Relaxed structures from a DFT study of CH2CNCH2 adsorbed on Al-terminated RuAl(100)

They can include metastable forms and reference structures, such as a clean host or a free molecule. Learned potentials proposed many of the starting structures, and made any amorphous part.

A slab (Al48C3H4NRu36), relaxed in rev-vdW-DF2 with the first 48 atoms held:
92
Lattice="10.7907 0 0 -4.1503 9.9606 0 0 0 25" pbc="T T F"
Al 0 0 6
Al 4.15 0.83 6
Al 8.3 1.66 6
Al 1.66 2.49 6
Al 5.81 3.32 6
Al -0.83 4.15 6
Al 3.32 4.98 6
Al 7.471 5.81 6
Al 0.83 6.64 6
Al 4.98 7.471 6
Al -1.66 8.3 6
Al 2.49 9.131 6
Ru 2.075 0.415 7.496
Ru 6.225 1.245 7.496
Ru -0.415 2.075 7.496
Ru 3.735 2.905 7.496
Ru 7.886 3.735 7.496
Ru 1.245 4.565 7.496
Ru 5.395 5.395 7.496
Ru -1.245 6.225 7.496
Ru 2.905 7.056 7.496
Ru 7.055 7.886 7.496
Ru 0.415 8.716 7.496
Ru 4.565 9.546 7.496
Al 0 0 8.993
Al 4.15 0.83 8.993
Al 8.3 1.66 8.993
Al 1.66 2.49 8.993
Al 5.81 3.32 8.993
Al -0.83 4.15 8.993
Al 3.32 4.98 8.993
Al 7.471 5.81 8.993
Al 0.83 6.64 8.993
Al 4.98 7.471 8.993
Al -1.66 8.3 8.993
Al 2.49 9.131 8.993
Ru 2.075 0.415 10.489
Ru 6.225 1.245 10.489
Ru -0.415 2.075 10.489
Ru 3.735 2.905 10.489
Ru 7.886 3.735 10.489
Ru 1.245 4.565 10.489
Ru 5.395 5.395 10.489
Ru -1.245 6.225 10.489
Ru 2.905 7.056 10.489
Ru 7.055 7.886 10.489
Ru 0.415 8.716 10.489
Ru 4.565 9.546 10.489
Al 4.151 0.838 11.973
Al 8.298 1.639 11.979
Al 1.665 2.494 11.969
Al 5.809 3.314 11.972
Al -0.83 4.158 11.971
Al 3.322 4.957 11.979
Al 7.485 5.818 11.978
Al 0.804 6.632 11.974
Al 5.019 7.484 11.979
Al -1.667 8.293 11.978
Al 2.488 9.172 11.979
Al 6.62 9.947 11.982
Ru 2.918 7.079 13.387
Ru 2.066 0.416 13.518
Ru 6.223 1.247 13.536
Ru -0.42 2.069 13.512
Ru 3.731 2.922 13.545
Ru 7.893 3.732 13.523
Ru 1.258 4.591 13.525
Ru 5.38 5.406 13.501
Ru 0.441 8.699 13.512
Ru -1.221 6.231 13.562
Ru 7.046 7.881 13.555
Ru 4.513 9.479 13.609
Al 4.146 0.823 14.769
Al 8.298 1.643 14.79
Al 1.653 2.509 14.784
Al 5.806 3.338 14.784
Al -0.805 4.15 14.792
Al 7.463 5.804 14.779
Al -1.641 8.307 14.787
Al 6.618 9.954 14.792
Al 3.308 4.99 14.925
Al 0.897 6.64 14.919
Al 4.995 7.427 15.005
Al 2.435 9.188 15.036
C 3.197 6.321 16.472
N 2.048 7.026 16.475
C 2.035 8.415 16.92
C 4.44 6.866 16.971
H 5.186 6.105 17.236
H 1.022 8.695 17.248
H 4.428 7.698 17.686
H 2.747 8.618 17.73

A slab (Al48C3H4NRu36), relaxed in rev-vdW-DF2 with the first 48 atoms held:
92
Lattice="10.7907 0 0 -4.1503 9.9606 0 0 0 25" pbc="T T F"
Al 0 0 6
Al 4.15 0.83 6
Al 8.3 1.66 6
Al 1.66 2.49 6
Al 5.81 3.32 6
Al -0.83 4.15 6
Al 3.32 4.98 6
Al 7.471 5.81 6
Al 0.83 6.64 6
Al 4.98 7.471 6
Al -1.66 8.3 6
Al 2.49 9.131 6
Ru 2.075 0.415 7.496
Ru 6.225 1.245 7.496
Ru -0.415 2.075 7.496
Ru 3.735 2.905 7.496
Ru 7.886 3.735 7.496
Ru 1.245 4.565 7.496
Ru 5.395 5.395 7.496
Ru -1.245 6.225 7.496
Ru 2.905 7.056 7.496
Ru 7.055 7.886 7.496
Ru 0.415 8.716 7.496
Ru 4.565 9.546 7.496
Al 0 0 8.993
Al 4.15 0.83 8.993
Al 8.3 1.66 8.993
Al 1.66 2.49 8.993
Al 5.81 3.32 8.993
Al -0.83 4.15 8.993
Al 3.32 4.98 8.993
Al 7.471 5.81 8.993
Al 0.83 6.64 8.993
Al 4.98 7.471 8.993
Al -1.66 8.3 8.993
Al 2.49 9.131 8.993
Ru 2.075 0.415 10.489
Ru 6.225 1.245 10.489
Ru -0.415 2.075 10.489
Ru 3.735 2.905 10.489
Ru 7.886 3.735 10.489
Ru 1.245 4.565 10.489
Ru 5.395 5.395 10.489
Ru -1.245 6.225 10.489
Ru 2.905 7.056 10.489
Ru 7.055 7.886 10.489
Ru 0.415 8.716 10.489
Ru 4.565 9.546 10.489
Al 10.784 0 11.965
Al 4.148 0.84 11.965
Al 8.303 1.658 11.969
Al 1.661 2.498 11.968
Al 5.806 3.338 11.974
Al -0.821 4.157 11.973
Al 3.334 4.978 11.996
Al 7.458 5.804 11.987
Al 0.82 6.636 11.971
Al 4.978 7.465 11.99
Al -1.656 8.295 11.964
Al 2.495 9.122 11.966
Ru 2.075 0.419 13.504
Ru 6.229 1.224 13.497
Ru -0.414 2.07 13.52
Ru 3.73 2.925 13.544
Ru 7.892 3.748 13.53
Ru 1.259 4.569 13.537
Ru -1.254 6.226 13.542
Ru 2.906 7.038 13.504
Ru 7.053 7.876 13.495
Ru 0.408 8.724 13.524
Ru 4.566 9.542 13.545
Ru 5.386 5.415 13.572
Al 5.822 3.285 14.744
Al 4.148 0.849 14.783
Al 8.294 1.673 14.786
Al 1.658 2.489 14.792
Al -0.819 4.15 14.792
Al 0.84 6.646 14.779
Al -1.684 8.305 14.78
Al 2.494 9.095 14.785
Al -4.138 9.938 14.783
Al 7.492 5.837 14.906
Al 4.981 7.503 14.902
Al 3.279 4.975 15.023
C 5.228 5.991 16.183
N 6.543 5.74 16.616
C 4.055 5.346 16.85
H 4.32 4.436 17.422
H 3.48 6.021 17.506
C 6.883 5.237 17.774
H 7.943 5.095 17.986
H 6.133 4.991 18.529
